Relaxed structures: P-3m1 ZrTe2(0001) on P-6m2 TaN(10-11)

5 cells of ZrTe2(0001) on 6 of TaN(10-11), with [11-20] along [11-2-3]; the film is strained by +3.0% and −4.9% in the plane and +1.0% along its normal. The learned potential PET-MAD placed the film on the substrate, for up to three pairs of terminations. DFT then relaxed up to 6 Å on each side of the interface, with the rest of the substrate held and the rest of the film rigid, and the same atoms of each slab alone.

The interface (42 N, 42 Ta, 20 Te and 10 Zr atoms), relaxed in r2SCAN+rVV10:
114
Lattice="-1.4652 3.8392 0 -14.6525 -7.6785 0 0 0 38.4" pbc="T T F"
N -14.653 -4.692 6.953
N -11.723 -4.692 6.953
N -10.257 -0.853 6.953
N -7.327 -0.853 6.953
N -4.396 -0.853 6.953
N -2.931 2.987 6.953
Ta -13.182 -6.186 7.2
Ta -11.717 -2.347 7.2
Ta -8.787 -2.346 7.2
Ta -5.856 -2.347 7.2
Ta -4.391 1.493 7.2
Ta -1.46 1.493 7.2
N -14.652 -6.765 8.778
N -13.187 -2.926 8.778
N -10.256 -2.926 8.778
N -7.326 -2.926 8.778
N -5.861 0.914 8.778
N -2.93 0.914 8.778
Ta -14.651 -4.57 9.077
Ta -11.721 -4.57 9.077
Ta -8.79 -4.57 9.077
Ta -7.325 -0.731 9.077
Ta -4.394 -0.731 9.077
Ta -1.464 -0.731 9.077
N -13.187 -5.089 10.699
N -10.257 -5.089 10.699
N -8.791 -1.25 10.699
N -5.861 -1.25 10.699
N -2.93 -1.25 10.699
N -1.465 2.589 10.699
Ta -14.652 -6.716 10.985
Ta -13.186 -2.877 10.985
Ta -10.256 -2.877 10.985
Ta -7.325 -2.877 10.985
Ta -5.86 0.962 10.985
Ta -2.93 0.962 10.985
N -14.652 -3.393 12.569
N -11.722 -3.393 12.569
N -8.791 -3.393 12.569
N -7.326 0.446 12.569
N -4.396 0.446 12.569
N -1.465 0.446 12.569
Ta -13.187 -5.033 12.886
Ta -10.257 -5.033 12.886
Ta -8.791 -1.194 12.886
Ta -5.861 -1.194 12.886
Ta -2.931 -1.194 12.886
Ta -1.465 2.646 12.886
N -14.653 -5.549 14.471
N -11.72 -5.548 14.483
N -10.258 -1.716 14.486
N -7.327 -1.717 14.467
N -4.394 -1.713 14.478
N -2.933 2.127 14.478
Ta -11.722 -3.35 14.794
Ta -8.792 -3.36 14.788
Ta -14.654 -3.348 14.785
Ta -7.32 0.484 14.78
Ta -4.395 0.485 14.791
Ta -1.47 0.486 14.787
N -13.183 -3.851 16.399
N -10.254 -3.866 16.424
N -8.79 -0.034 16.374
N -5.857 -0.027 16.393
N -2.932 -0.023 16.399
N -1.472 3.821 16.368
Ta -14.657 -5.509 16.69
Ta -11.717 -5.498 16.716
Ta -10.255 -1.679 16.721
Ta -7.322 -1.683 16.674
Ta -4.391 -1.671 16.708
Ta -2.938 2.164 16.709
N -5.881 -2.177 18.135
N -13.2 -5.981 18.205
N -8.76 -2.193 18.197
N -11.726 -2.146 18.236
N -4.396 1.7 18.216
N -1.46 1.699 18.209
Ta -14.651 -7.665 18.563
Ta -13.246 -3.808 18.567
Ta -10.239 -3.833 18.631
Ta -8.716 0.009 18.559
Ta -5.913 0.002 18.631
Ta -2.914 0.019 18.636
Te -4.936 -1.627 20.805
Te -9.867 -0.897 20.887
Te -11.968 -4.253 21.026
Te -14.083 -7.354 21.291
Te -2.898 1.169 21.301
Zr -7.262 -0.33 22.027
Zr -9.946 -3.169 22.803
Zr -13.506 -2.575 23.05
Zr -3.196 -1.129 23.083
Zr -0.982 1.969 23.235
Te -7.426 -2.532 23.923
Te -5.361 0.296 24.39
Te -11.281 -1.535 24.65
Te -13.524 -4.782 24.883
Te -1.268 -0.333 24.969
Te -13.78 -7.13 27.932
Te -11.435 -4.059 27.932
Te -5.281 -1.755 27.932
Te -9.091 -0.987 27.932
Te -2.937 1.316 27.932
Zr -9.336 -3.271 29.716
Zr -13.146 -2.503 29.716
Zr -3.182 -0.967 29.716
Zr -6.992 -0.199 29.716
Zr -0.838 2.104 29.716
Te -13.386 -4.794 31.505
Te -7.232 -2.49 31.505
Te -11.042 -1.722 31.505
Te -1.078 -0.186 31.505
Te -4.888 0.581 31.505

The strained slab of P-3m1 ZrTe2(0001) alone (20 Te and 10 Zr atoms), relaxed in r2SCAN+rVV10:
30
Lattice="-1.4652 3.8392 0 -14.6525 -7.6785 0 0 0 24" pbc="T T F"
Te -11.375 -4.156 6.808
Te -15.186 -3.387 6.806
Te -5.226 -1.852 6.81
Te -9.033 -1.084 6.81
Te -2.88 1.22 6.805
Zr -9.272 -3.375 8.598
Zr -13.079 -2.613 8.595
Zr -3.118 -1.07 8.595
Zr -6.929 -0.303 8.599
Zr -0.774 2.002 8.593
Te -13.331 -4.89 10.377
Te -7.178 -2.587 10.382
Te -10.987 -1.821 10.38
Te -1.022 -0.282 10.378
Te -4.831 0.486 10.378
Te -11.197 -4.099 13.622
Te -15.007 -3.331 13.622
Te -5.043 -1.795 13.622
Te -8.853 -1.028 13.622
Te -2.699 1.276 13.622
Zr -15.252 -5.615 15.406
Zr -9.098 -3.311 15.406
Zr -12.908 -2.543 15.406
Zr -2.944 -1.008 15.406
Zr -6.754 -0.24 15.406
Te -13.148 -4.834 17.195
Te -6.994 -2.531 17.195
Te -10.804 -1.763 17.195
Te -0.84 -0.227 17.195
Te -4.65 0.541 17.195
